Relaxed structures: In0.875Ga0.125As/Al0.0625Ga0.9375Sb on GaSb(001)

Each layer is strained to the substrate's lattice, and an alloy is one quasirandom cell.

A superlattice of the two layers (Al2As24Ga25In21Sb24), relaxed in r2SCAN:
96
Lattice="8.6394 0 0 0 8.6394 0 0 0 36.1944" pbc="T T T"
In 0.001 0.004 0.707
In 4.318 0.004 0.711
In 0 4.315 0.708
Ga 4.317 4.315 0.705
As 2.258 4.307 2.131
As 6.378 4.314 2.116
As 2.159 0.014 2.218
As 6.48 0.006 2.206
In 2.178 2.181 3.724
In 6.46 2.181 3.691
In 2.177 6.46 3.675
In 6.46 6.459 3.671
As 4.339 2.159 5.245
As 8.618 2.169 5.214
As 4.321 6.48 5.195
As 8.636 6.468 5.164
In 4.343 4.342 6.722
In 8.613 4.341 6.713
In 4.342 8.616 6.73
In 8.611 8.615 6.72
As 2.156 4.32 8.176
As 2.165 8.639 8.205
As 6.48 4.418 8.269
As 6.466 8.533 8.299
In 2.181 2.177 9.693
In 6.462 2.173 9.693
In 2.175 6.462 9.692
Ga 6.46 6.455 9.7
As 4.415 6.385 11.149
As 8.538 6.477 11.067
As 0.001 2.156 11.156
As 4.323 2.255 11.236
Ga 4.344 4.339 12.601
In 8.62 4.341 12.611
In 4.342 8.618 12.614
In 8.617 8.613 12.615
As 2.265 4.344 13.995
As 6.377 4.324 14.041
As 2.161 8.621 14.092
As 6.479 8.637 14.142
In 2.186 2.189 15.547
In 6.457 2.189 15.595
In 2.186 6.455 15.587
In 6.457 6.453 15.604
As 0.014 2.188 17.081
As 4.309 2.164 17.132
As 0.006 6.455 17.099
As 4.316 6.477 17.15
Al 0.006 0.005 18.359
Ga 4.317 0.004 18.444
Ga 0.006 4.318 18.43
Ga 4.316 4.317 18.447
Sb 2.146 0.002 19.943
Sb 6.496 0.004 19.934
Sb 2.157 4.32 19.963
Sb 6.485 4.318 19.954
Ga 2.158 2.156 21.475
Ga 6.483 2.156 21.471
Ga 2.158 6.486 21.473
Ga 6.483 6.486 21.466
Sb 0 2.159 23.002
Sb 4.322 2.159 22.996
Sb -0.001 6.482 23
Sb 4.322 6.482 22.994
Ga 0 0 24.527
Ga 4.321 0 24.525
Ga 0 4.321 24.525
Ga 4.321 4.321 24.521
Sb 2.16 0 26.049
Sb 2.162 4.321 26.048
Sb 6.479 4.32 26.049
Sb 6.481 0 26.051
Ga 2.16 2.161 27.575
Ga 6.48 2.161 27.575
Ga 2.16 6.48 27.575
Ga 6.48 6.48 27.575
Sb 0.001 2.158 29.105
Sb 4.32 2.158 29.098
Sb 0.001 6.482 29.105
Sb 4.32 6.483 29.098
Ga 4.32 0 30.628
Ga 0 4.321 30.622
Ga 4.32 4.321 30.616
Al 0 0 30.666
Sb 2.164 4.32 32.139
Sb 6.476 4.321 32.14
Sb 2.191 0 32.188
Sb 6.448 0 32.189
Ga 2.188 2.182 33.693
Ga 6.452 2.183 33.695
Ga 2.188 6.458 33.693
Ga 6.452 6.458 33.697
Sb 0.001 2.161 35.156
Sb 0.003 6.478 35.162
Sb 4.318 2.25 35.256
Sb 4.317 6.388 35.262
